Relaxed surfaces of CsBi4Ta32Hf2Na (P4mm)

Miller indices refer to the conventional cell with roughly a = 4.8 Å, c = 35.5 Å. A slab's termination, or an adsorbate's site, needn't be the most stable one. Unless it was free, the lattice is the bulk crystal's, which may come from another functional.

A (001) slab (4 Bi, 1 Cs, 2 Hf, 1 Na and 32 Ta atoms), relaxed in r2SCAN+rVV10 with the first 32 atoms held:
40
Lattice="4.7386 0 0 0 4.7386 0 0 0 51.084" pbc="T T F"
Ta 0 0 12.928
Ta 2.369 2.369 12.942
Ta 2.369 0 14.41
Ta 0 2.369 14.41
Ta 0 0 16.008
Ta 2.369 2.369 16.003
Ta 2.369 0 17.657
Ta 0 2.369 17.657
Ta 0 0 19.259
Ta 2.369 2.369 19.261
Ta 2.369 0 20.877
Ta 0 2.369 20.877
Ta 0 0 22.493
Ta 2.369 2.369 22.495
Ta 2.369 0 24.107
Ta 0 2.369 24.107
Ta 0 0 25.723
Ta 2.369 2.369 25.721
Ta 2.369 0 27.333
Ta 0 2.369 27.333
Ta 0 0 28.948
Ta 2.369 2.369 28.947
Ta 2.369 0 30.562
Ta 0 2.369 30.562
Ta 0 0 32.163
Ta 2.369 2.369 32.164
Ta 2.369 0 33.791
Ta 0 2.369 33.791
Ta 0 0 35.425
Ta 2.369 2.369 35.428
Ta 2.369 0 36.972
Ta 0 2.369 36.972
Cs 0 0 8.112
Bi 2.369 0 11.072
Bi 0 2.369 11.072
Hf 0 0 38.719
Hf 2.369 2.369 38.724
Bi 2.369 0 40.817
Bi 0 2.369 40.817
Na 2.369 2.369 42.974

A (001) slab (8 Bi, 2 Cs, 4 Hf, 2 Na and 64 Ta atoms), relaxed in r2SCAN+rVV10 with the first 68 atoms held:
80
Lattice="0 4.7386 0 -9.4771 0 0 0 0 52.4999" pbc="T T F"
Ta -4.739 0 12.928
Ta 0 0 12.928
Ta -7.108 2.369 12.942
Ta -2.369 2.369 12.942
Ta -7.108 0 14.41
Ta -2.369 0 14.41
Ta -4.739 2.369 14.41
Ta 0 2.369 14.41
Ta -4.739 0 16.008
Ta 0 0 16.008
Ta -7.108 2.369 16.003
Ta -2.369 2.369 16.003
Ta -7.108 0 17.657
Ta -2.369 0 17.657
Ta -4.739 2.369 17.657
Ta 0 2.369 17.657
Ta -4.739 0 19.259
Ta 0 0 19.259
Ta -7.108 2.369 19.261
Ta -2.369 2.369 19.261
Ta -7.108 0 20.877
Ta -2.369 0 20.877
Ta -4.739 2.369 20.877
Ta 0 2.369 20.877
Ta -4.739 0 22.493
Ta 0 0 22.493
Ta -7.108 2.369 22.495
Ta -2.369 2.369 22.495
Ta -7.108 0 24.107
Ta -2.369 0 24.107
Ta -4.739 2.369 24.107
Ta 0 2.369 24.107
Ta -4.739 0 25.723
Ta 0 0 25.723
Ta -7.108 2.369 25.721
Ta -2.369 2.369 25.721
Ta -7.108 0 27.333
Ta -2.369 0 27.333
Ta -4.739 2.369 27.333
Ta 0 2.369 27.333
Ta -4.739 0 28.948
Ta 0 0 28.948
Ta -7.108 2.369 28.947
Ta -2.369 2.369 28.947
Ta -7.108 0 30.562
Ta -2.369 0 30.562
Ta -4.739 2.369 30.562
Ta 0 2.369 30.562
Ta -4.739 0 32.163
Ta 0 0 32.163
Ta -7.108 2.369 32.164
Ta -2.369 2.369 32.164
Ta -7.108 0 33.791
Ta -2.369 0 33.791
Ta -4.739 2.369 33.791
Ta 0 2.369 33.791
Ta -4.739 0 35.425
Ta 0 0 35.425
Ta -7.108 2.369 35.428
Ta -2.369 2.369 35.428
Ta -7.108 0 36.972
Ta -2.369 0 36.972
Ta -4.739 2.369 36.972
Ta 0 2.369 36.972
Hf -4.739 0 38.723
Hf 0 0 38.723
Hf -7.108 2.369 38.716
Hf -2.369 2.369 38.716
Cs -4.739 0 8.174
Bi -7.156 0 11.029
Bi -2.321 0 11.029
Bi 0 2.369 10.975
Bi -4.739 2.369 11.075
Bi -4.739 2.369 40.698
Bi -7.143 0 40.87
Bi -2.334 0 40.87
Bi 0 2.369 40.952
Na -6.526 2.369 43.167
Na -2.951 2.369 43.167
Cs 0 0 44.37

A (101) slab (12 Bi, 3 Cs, 6 Hf, 3 Na and 96 Ta atoms), relaxed in r2SCAN+rVV10 with the first 46 atoms held:
120
Lattice="4.7386 0 0 0 36.4294 0 0 0 30.2649" pbc="T T F"
Ta 0 16.423 12.469
Ta 2.369 18.02 12.678
Bi 0 1.592 12.913
Ta 0 19.621 12.888
Ta 2.369 21.221 13.098
Ta 2.369 3.443 13.155
Ta 0 4.899 13.346
Ta 0 22.808 13.306
Ta 2.369 24.422 13.518
Ta 2.369 6.478 13.554
Ta 0 26.043 13.731
Ta 0 8.118 13.769
Ta 2.369 27.577 13.932
Ta 2.369 9.708 13.977
Ta 0 11.311 14.188
Hf 0 29.313 14.16
Ta 2.369 12.914 14.398
Bi 2.369 31.393 14.433
Ta 0 14.513 14.608
Ta 2.369 16.113 14.818
Cs 0 34.852 14.886
Ta 0 17.712 15.027
Ta 2.369 19.311 15.237
Bi 2.369 1.284 15.262
Ta 0 20.913 15.447
Ta 0 3.12 15.503
Ta 2.369 4.591 15.696
Ta 2.369 22.501 15.656
Ta 0 6.174 15.903
Ta 0 24.114 15.867
Ta 2.369 7.81 16.118
Ta 2.369 25.738 16.08
Ta 0 9.398 16.326
Ta 0 27.269 16.281
Ta 2.369 11.002 16.537
Hf 2.369 28.998 16.508
Ta 0 12.604 16.747
Bi 0 31.085 16.782
Ta 2.369 14.205 16.957
Na 2.369 33.14 17.051
Ta 0 15.807 17.167
Ta 2.369 17.404 17.377
Bi 0 0.976 17.611
Ta 0 19.005 17.587
Ta 2.369 20.605 17.797
Ta 2.369 2.826 17.854
Bi 0 3.434 7.154
Bi 2.369 30.573 7.857
Cs 0 36.348 8.302
Ta 2.369 4.393 8.435
Ta 0 20.247 8.551
Ta 2.369 21.87 8.596
Ta 0 5.869 8.718
Ta 0 23.283 8.763
Ta 2.369 7.292 8.996
Ta 2.369 24.934 9.023
Ta 0 8.891 9.237
Ta 0 26.491 9.182
Ta 2.369 27.921 9.223
Hf 0 29.732 9.285
Ta 2.369 10.383 9.429
Ta 0 11.953 9.65
Ta 2.369 13.545 9.847
Ta 0 15.093 10.018
Ta 2.369 16.687 10.192
Na 2.369 32.738 10.176
Bi 2.369 2.101 10.344
Ta 0 18.21 10.405
Ta 2.369 19.822 10.451
Ta 0 3.841 10.622
Ta 0 21.484 10.854
Ta 2.369 5.302 11.002
Ta 2.369 23.069 11.056
Ta 0 24.679 11.227
Ta 0 6.879 11.275
Ta 2.369 26.327 11.44
Ta 2.369 8.478 11.496
Ta 0 27.901 11.587
Hf 2.369 29.54 11.631
Ta 0 10.051 11.711
Bi 0 31.476 11.794
Ta 2.369 11.645 11.898
Ta 0 13.24 12.104
Ta 2.369 14.831 12.301
Ta 0 22.174 17.937
Ta 0 4.335 18.002
Ta 2.369 23.765 18.132
Ta 2.369 5.923 18.188
Ta 0 7.529 18.415
Ta 0 25.376 18.355
Ta 2.369 9.114 18.606
Ta 2.369 26.937 18.605
Ta 0 10.698 18.836
Hf 0 28.591 19.016
Ta 2.369 12.31 19.059
Ta 0 13.916 19.237
Ta 2.369 15.517 19.421
Bi 2.369 30.47 19.433
Ta 0 17.171 19.813
Ta 2.369 18.781 19.863
Ta 0 2.669 20.105
Ta 0 20.332 20.079
Ta 2.369 4.181 20.319
Ta 2.369 21.86 20.258
Ta 0 23.396 20.407
Cs 0 34.71 20.409
Ta 0 5.655 20.455
Ta 2.369 24.952 20.636
Ta 2.369 7.284 20.652
Ta 0 8.83 20.873
Ta 0 26.341 20.926
Bi 2.369 1.325 20.976
Ta 2.369 10.416 21.057
Ta 0 12.007 21.25
Hf 2.369 27.94 21.286
Ta 2.369 13.659 21.485
Ta 0 15.135 21.668
Ta 2.369 16.745 21.723
Bi 0 28.767 22.723
Na 2.369 30.841 22.798

A (101) slab (20 Bi, 5 Cs, 10 Hf, 5 Na and 160 Ta atoms), relaxed in r2SCAN+rVV10 with the first 46 atoms held:
200
Lattice="4.7386 0 0 0 36.4294 0 0 0 39.6615" pbc="T T F"
Ta 0 15.807 17.167
Ta 2.369 17.404 17.377
Bi 0 0.976 17.611
Ta 0 19.005 17.587
Ta 2.369 20.605 17.797
Ta 2.369 2.826 17.854
Ta 0 4.282 18.045
Ta 0 22.192 18.005
Ta 2.369 23.806 18.217
Ta 2.369 5.861 18.252
Ta 0 25.427 18.429
Ta 0 7.501 18.467
Ta 2.369 26.961 18.63
Ta 2.369 9.091 18.676
Ta 0 10.694 18.886
Hf 0 28.697 18.858
Ta 2.369 12.298 19.096
Bi 2.369 30.777 19.131
Ta 0 13.897 19.306
Ta 2.369 15.497 19.516
Cs 0 34.236 19.585
Ta 0 17.095 19.726
Ta 2.369 18.695 19.936
Bi 2.369 0.667 19.96
Ta 0 20.296 20.146
Ta 0 2.504 20.201
Ta 2.369 3.974 20.394
Ta 2.369 21.885 20.354
Ta 0 5.558 20.602
Ta 0 23.498 20.566
Ta 2.369 7.193 20.816
Ta 2.369 25.122 20.779
Ta 0 8.782 21.025
Ta 0 26.652 20.98
Ta 2.369 10.386 21.235
Hf 2.369 28.382 21.206
Ta 0 11.988 21.445
Bi 0 30.469 21.48
Ta 2.369 13.588 21.655
Na 2.369 32.524 21.75
Ta 0 15.19 21.865
Ta 2.369 16.787 22.075
Bi 0 0.359 22.309
Ta 0 18.388 22.285
Ta 2.369 19.988 22.495
Ta 2.369 2.21 22.552
Bi 0 3.748 6.927
Bi 2.369 29.859 7.179
Cs 0 0.168 7.941
Ta 2.369 4.651 8.255
Ta 0 6.08 8.64
Ta 0 20.116 8.65
Ta 2.369 21.72 8.684
Ta 0 23.114 8.838
Hf 0 29.36 8.804
Ta 2.369 7.472 8.977
Ta 2.369 24.703 9.041
Ta 0 26.21 9.113
Ta 2.369 27.606 9.056
Na 2.369 32.281 9.208
Ta 0 9.013 9.278
Ta 2.369 10.457 9.498
Ta 0 12.002 9.719
Ta 2.369 13.542 9.908
Bi 2.369 2.269 10.017
Ta 0 15.063 10.073
Ta 2.369 16.632 10.239
Ta 0 3.967 10.406
Ta 0 18.107 10.486
Ta 2.369 19.716 10.539
Ta 2.369 5.399 10.901
Ta 0 21.376 10.968
Bi 0 31.28 11.107
Ta 2.369 22.96 11.171
Ta 0 6.95 11.277
Ta 0 24.574 11.319
Hf 2.369 29.44 11.297
Ta 2.369 26.231 11.436
Ta 0 27.805 11.4
Ta 2.369 8.52 11.572
Ta 0 10.075 11.818
Ta 2.369 11.649 12.014
Ta 0 13.22 12.207
Ta 2.369 14.794 12.388
Bi 0 1.743 12.583
Ta 0 16.354 12.586
Ta 2.369 17.946 12.773
Ta 2.369 3.41 12.917
Ta 0 19.515 12.992
Ta 0 4.865 13.229
Ta 2.369 21.108 13.205
Ta 0 22.765 13.424
Cs 0 34.417 13.397
Ta 2.369 6.448 13.55
Ta 2.369 24.432 13.599
Ta 0 26.125 13.716
Ta 2.369 27.718 13.828
Ta 0 8.08 13.853
Hf 0 29.374 13.879
Bi 2.369 31.134 14.008
Ta 2.369 9.683 14.098
Ta 0 11.294 14.311
Ta 2.369 12.903 14.507
Ta 0 14.493 14.695
Ta 2.369 16.091 14.884
Bi 2.369 1.273 15.144
Ta 0 17.691 15.077
Ta 2.369 19.286 15.303
Ta 0 3.07 15.405
Ta 0 20.902 15.491
Ta 2.369 4.523 15.625
Ta 2.369 22.524 15.697
Ta 0 6.109 15.876
Ta 0 24.173 15.898
Ta 2.369 7.748 16.14
Ta 2.369 25.83 16.055
Ta 0 27.371 16.219
Ta 0 9.358 16.375
Hf 2.369 29.033 16.451
Na 2.369 33.117 16.546
Ta 2.369 10.978 16.593
Bi 0 30.996 16.651
Ta 0 12.597 16.802
Ta 2.369 14.204 16.999
Ta 0 21.626 22.682
Ta 0 3.616 22.77
Ta 2.369 23.274 22.911
Ta 2.369 5.2 22.951
Ta 0 6.85 23.125
Ta 0 24.919 23.182
Ta 2.369 8.465 23.328
Ta 2.369 26.459 23.426
Ta 0 10.086 23.534
Hf 0 28.116 23.626
Ta 2.369 11.7 23.737
Ta 0 13.301 23.963
Bi 2.369 30.057 23.95
Ta 2.369 14.902 24.174
Ta 0 16.491 24.358
Ta 2.369 18.081 24.57
Ta 0 19.699 24.75
Bi 2.369 0.108 24.847
Ta 2.369 21.318 24.944
Cs 0 33.445 24.92
Ta 0 1.811 25.041
Ta 2.369 3.296 25.153
Ta 0 22.959 25.198
Ta 0 4.908 25.276
Ta 2.369 6.575 25.425
Ta 2.369 24.614 25.52
Ta 0 8.191 25.604
Ta 2.369 9.817 25.819
Ta 0 26.157 25.844
Ta 0 11.434 26.051
Hf 2.369 27.767 26.23
Ta 2.369 13.035 26.259
Ta 0 14.654 26.49
Bi 0 29.488 26.525
Ta 2.369 16.221 26.689
Ta 0 17.787 26.875
Ta 2.369 19.379 27.036
Ta 0 20.935 27.219
Ta 2.369 22.504 27.448
Ta 0 3.171 27.523
Bi 0 36.339 27.536
Ta 2.369 1.643 27.599
Ta 2.369 4.778 27.581
Na 2.369 31.257 27.603
Ta 0 6.379 27.728
Ta 0 24.083 27.777
Ta 2.369 7.961 27.891
Ta 0 9.537 28.112
Ta 2.369 25.584 28.199
Ta 2.369 11.145 28.352
Ta 0 12.748 28.548
Ta 2.369 14.335 28.744
Hf 0 27.171 28.761
Ta 0 15.979 29.15
Ta 2.369 17.569 29.183
Ta 0 19.047 29.405
Bi 2.369 28.816 29.439
Ta 2.369 20.538 29.571
Ta 0 21.977 29.774
Ta 0 1.751 29.858
Ta 2.369 3.22 29.875
Ta 0 4.663 29.921
Ta 2.369 6.237 30.021
Ta 2.369 23.458 30.079
Ta 0 7.73 30.203
Ta 2.369 9.291 30.373
Ta 0 24.794 30.465
Cs 0 33.939 30.529
Ta 0 10.845 30.553
Ta 2.369 12.483 30.804
Bi 2.369 0.495 30.883
Ta 0 13.946 30.998
Ta 2.369 15.557 31.054
Hf 2.369 26.287 31.056
Bi 0 26.929 32.577
Na 2.369 29.061 32.738

A (211) slab (20 Bi, 5 Cs, 10 Hf, 5 Na and 160 Ta atoms), relaxed in r2SCAN+rVV10 with the first 77 atoms held:
200
Lattice="10.5958 0 0 -4.2383 36.182 0 0 0 26.863" pbc="T T F"
Ta 6.357 13.885 11.458
Ta 4.238 31.551 11.483
Ta 6.357 10.662 11.647
Ta 1.06 12.286 11.552
Ta -1.06 30.071 11.57
Ta 1.06 9.027 11.743
Ta 4.238 28.476 11.663
Ta 6.357 7.486 11.833
Ta -1.06 26.83 11.76
Hf 1.06 5.744 11.935
Ta -1.06 23.615 11.948
Ta 4.238 25.23 11.854
Ta 4.238 22.002 12.043
Bi 6.357 3.643 12.059
Ta -1.06 20.391 12.137
Na 1.06 1.574 12.18
Ta 4.238 18.778 12.232
Ta -1.06 17.17 12.326
Ta 4.238 15.558 12.421
Bi 2.119 33.462 12.432
Ta -1.06 13.947 12.516
Ta -3.179 31.599 12.541
Ta 4.238 12.349 12.609
Ta 2.119 30.133 12.627
Ta -1.06 10.724 12.705
Ta -3.179 28.543 12.721
Ta 4.238 9.092 12.8
Ta 2.119 26.892 12.817
Ta 9.536 7.548 12.891
Ta 7.417 25.291 12.911
Hf 4.238 5.8 12.994
Ta 2.119 23.677 13.006
Bi 9.536 3.705 13.116
Ta 7.417 22.062 13.101
Ta 2.119 20.453 13.195
Cs 4.238 0.223 13.321
Ta 7.417 18.841 13.29
Ta 2.119 17.232 13.384
Ta 7.417 15.621 13.479
Bi 5.298 33.524 13.49
Ta 2.119 14.009 13.573
Ta 0 31.675 13.598
Ta 7.417 12.41 13.667
Ta 5.298 30.195 13.685
Ta 2.119 10.786 13.762
Ta 0 28.6 13.779
Ta 2.119 7.61 13.949
Ta 7.417 9.151 13.858
Ta 5.298 26.954 13.875
Ta 0 25.354 13.969
Hf 7.417 5.868 14.051
Ta 5.298 23.739 14.064
Bi 2.119 3.767 14.174
Ta 0 22.127 14.158
Na 7.417 1.698 14.296
Ta 0 18.902 14.348
Ta 5.298 20.515 14.253
Ta 5.298 17.294 14.442
Ta 0 15.682 14.537
Bi -2.119 33.586 14.548
Ta 5.298 14.071 14.631
Ta 0 12.473 14.725
Ta -2.119 30.257 14.743
Ta 3.179 31.723 14.657
Ta 5.298 10.848 14.82
Ta 3.179 28.667 14.836
Ta 0 9.216 14.916
Ta -2.119 27.016 14.933
Ta 5.298 7.672 15.007
Ta 3.179 25.415 15.027
Hf 0 5.924 15.109
Ta -2.119 23.801 15.122
Bi 5.298 3.83 15.232
Ta 3.179 22.187 15.216
Ta -2.119 20.577 15.311
Cs 0 0.347 15.436
Ta 3.179 18.966 15.405
Bi -0.296 31.954 7.143
Bi 7.23 4.972 7.565
Cs -1.973 35.256 7.803
Ta 5.598 30.735 8.29
Bi 3.155 32.448 8.405
Hf 2.434 6.247 8.518
Ta 2.17 15.26 8.509
Ta 0.222 29.572 8.524
Ta 7.431 13.655 8.606
Ta 2.157 12.163 8.682
Ta 5.443 28.035 8.696
Bi -0.095 4.686 8.803
Ta 7.658 7.511 8.786
Ta 2.235 9.087 8.782
Ta 7.518 10.512 8.767
Na 5.505 2.718 8.864
Ta 0.121 26.602 8.857
Ta 5.396 24.998 8.964
Ta 5.413 21.801 9.149
Ta 0.102 23.433 9.061
Ta 0.106 20.222 9.226
Ta -2.084 31.139 9.228
Ta 0.12 17.031 9.288
Ta 5.425 18.635 9.304
Ta 0.004 13.835 9.404
Ta 5.292 15.395 9.405
Ta 5.335 12.172 9.474
Ta -2.088 28.243 9.523
Ta 3.284 29.729 9.466
Ta 5.352 8.937 9.607
Ta 0.016 10.575 9.574
Ta 0.081 7.506 9.739
Ta 3.199 26.629 9.657
Hf 5.419 5.816 9.754
Ta -2.046 25.087 9.759
Ta 3.252 23.464 9.869
Bi 6.299 33.049 9.93
Ta 3.256 20.264 10.037
Ta -2.041 21.866 9.956
Ta -2.043 18.658 10.128
Ta 3.19 17.103 10.204
Ta 1.107 31.473 10.226
Ta 8.449 15.493 10.3
Cs 3.962 36.048 10.301
Bi 3.036 3.961 10.415
Ta 3.163 13.848 10.481
Ta 8.472 12.257 10.569
Ta 6.369 29.886 10.576
Ta 3.188 10.635 10.653
Ta 1.074 28.341 10.726
Hf 8.474 5.61 10.752
Ta 3.19 7.455 10.824
Ta 8.479 9.031 10.787
Ta 6.368 26.737 10.781
Ta 6.355 23.547 10.947
Ta 1.058 25.147 10.873
Ta 1.048 21.935 11.041
Ta 6.357 20.327 11.14
Bi -1.087 33.248 11.124
Ta 1.042 18.73 11.222
Ta 6.339 17.115 11.304
Ta 1.054 15.521 11.374
Ta 8.478 17.343 15.496
Ta 8.486 14.141 15.641
Ta 3.202 15.737 15.56
Ta 3.187 12.541 15.713
Ta 1.042 30.209 15.738
Ta 8.475 10.946 15.779
Ta 6.352 28.66 15.799
Ta 3.169 9.313 15.881
Ta 1.045 27.05 15.924
Ta 6.334 31.856 15.869
Bi 1.146 33.468 15.949
Ta 8.473 7.74 15.971
Ta 6.363 25.454 16.021
Ta 1.063 23.853 16.129
Ta 6.365 22.246 16.237
Hf 3.126 5.956 16.295
Ta 1.066 20.624 16.298
Ta 6.376 19.028 16.388
Ta 1.08 17.366 16.56
Ta 1.001 14.209 16.735
Ta 6.344 15.77 16.654
Bi 8.553 4.408 16.787
Ta 6.304 12.573 16.826
Ta -1.099 31.72 16.849
Ta 1.046 11.041 16.881
Ta 4.15 30.194 16.861
Ta 4.217 27.073 17.035
Ta -1.097 28.738 16.965
Ta 0.955 7.993 17.108
Ta 6.408 9.347 17.11
Ta -1.136 25.531 17.123
Hf 6.199 6.182 17.212
Ta 4.167 23.905 17.207
Ta -1.126 22.315 17.3
Ta 4.183 20.695 17.387
Ta 4.141 14.212 17.548
Ta 4.251 17.465 17.452
Ta -1.059 19.042 17.463
Ta -1.155 12.691 17.615
Ta -1.183 15.857 17.582
Bi 4.25 33.029 17.573
Ta 4.166 11.013 17.691
Ta 7.313 27.17 17.827
Ta 1.984 28.594 17.821
Ta -3.364 30.228 17.789
Ta 9.407 9.677 17.868
Ta 2.02 25.53 17.923
Ta 1.806 31.323 17.88
Ta 4.12 8.045 17.953
Ta 7.323 23.972 18.019
Ta 2.01 22.34 18.108
Ta 7.377 20.755 18.199
Ta 7.363 17.635 18.348
Ta 2.085 19.209 18.258
Bi 1.003 5.373 18.406
Hf 9.06 7.002 18.513
Bi -2.897 32.868 18.748
Cs 0.55 34.582 19.531
Na 3.896 5.291 19.69
Na 7.721 4.442 19.921
Bi 6.433 7.756 19.86

A (102) slab (12 Bi, 3 Cs, 6 Hf, 3 Na and 96 Ta atoms), relaxed in r2SCAN+rVV10 with the first 84 atoms held:
120
Lattice="4.7386 0 0 0 37.3425 0 0 0 34.8553" pbc="T T F"
Ta 0 9.77 12.559
Ta 2.369 19.741 12.726
Bi 0 1.252 12.773
Ta 2.369 11.335 12.969
Ta 0 21.303 13.135
Ta 2.369 3.058 13.247
Ta 0 12.897 13.379
Bi 2.369 31.828 13.447
Ta 2.369 22.853 13.542
Ta 0 4.478 13.62
Ta 2.369 14.459 13.789
Ta 2.369 6.019 14.024
Ta 0 24.426 13.955
Ta 0 16.021 14.199
Cs 0 35.203 14.333
Ta 0 7.619 14.444
Ta 2.369 26.011 14.371
Ta 2.369 17.579 14.608
Ta 0 27.504 14.762
Ta 2.369 9.17 14.851
Ta 0 19.141 15.018
Bi 2.369 0.651 15.065
Hf 2.369 29.191 15.205
Ta 0 10.733 15.261
Ta 2.369 20.702 15.427
Ta 0 2.443 15.535
Ta 2.369 12.298 15.672
Bi 0 31.227 15.739
Ta 0 22.251 15.833
Ta 2.369 3.877 15.912
Ta 0 13.857 16.081
Ta 2.369 23.825 16.247
Ta 0 5.422 16.317
Na 2.369 33.232 16.265
Ta 2.369 15.419 16.49
Ta 2.369 7.017 16.736
Ta 0 25.407 16.662
Ta 0 16.978 16.9
Ta 0 8.567 17.142
Ta 2.369 26.903 17.054
Ta 2.369 18.539 17.309
Bi 0 0.05 17.357
Hf 0 28.596 17.498
Ta 2.369 10.132 17.553
Ta 0 20.101 17.719
Ta 2.369 1.855 17.831
Ta 0 11.694 17.963
Bi 2.369 30.625 18.031
Ta 2.369 21.65 18.125
Ta 0 3.276 18.203
Ta 2.369 13.256 18.372
Ta 0 23.224 18.538
Ta 2.369 4.816 18.607
Ta 0 14.819 18.782
Cs 0 34 18.916
Ta 0 6.416 19.027
Ta 2.369 24.808 18.954
Ta 2.369 16.377 19.191
Ta 0 26.301 19.346
Ta 2.369 7.967 19.434
Ta 0 17.939 19.601
Bi 2.369 36.791 19.649
Ta 0 9.531 19.844
Hf 2.369 27.988 19.788
Ta 2.369 19.499 20.011
Ta 0 1.24 20.119
Ta 2.369 11.095 20.255
Bi 0 30.024 20.323
Ta 0 21.048 20.417
Ta 2.369 2.674 20.495
Ta 0 12.655 20.664
Ta 2.369 22.623 20.83
Na 2.369 32.029 20.849
Ta 0 4.219 20.9
Ta 2.369 14.216 21.074
Ta 0 24.204 21.245
Ta 2.369 5.815 21.319
Ta 0 15.775 21.483
Ta 2.369 25.7 21.637
Ta 0 7.365 21.726
Ta 2.369 17.336 21.892
Ta 2.369 8.929 22.136
Hf 0 27.394 22.082
Ta 0 18.898 22.302
Bi 0 3.674 7.35
Cs 0 37.288 8.369
Ta 2.369 4.562 8.676
Ta 0 5.986 9.132
Ta 2.369 7.366 9.576
Ta 0 8.913 9.98
Bi 2.369 2.092 10.316
Ta 2.369 10.375 10.381
Na 2.369 32.916 10.561
Ta 0 3.755 10.791
Ta 0 11.926 10.8
Ta 2.369 13.49 11.212
Ta 2.369 5.161 11.34
Ta 0 15.023 11.614
Ta 0 6.692 11.803
Ta 2.369 16.6 12.032
Ta 2.369 8.246 12.212
Ta 0 18.167 12.422
Ta 0 10.513 22.443
Ta 2.369 20.43 22.643
Ta 2.369 12.072 22.833
Bi 2.369 29.272 22.756
Ta 0 21.987 23.046
Ta 0 13.643 23.245
Ta 2.369 23.556 23.453
Ta 2.369 15.198 23.654
Ta 0 25.047 23.938
Ta 0 16.746 24.052
Ta 2.369 18.299 24.469
Hf 2.369 26.591 24.563
Ta 0 19.827 24.877
Ta 2.369 21.313 25.225
Bi 0 28.14 25.235
Ta 0 22.806 25.714
Ta 2.369 24.158 26.078
Hf 0 25.526 26.768
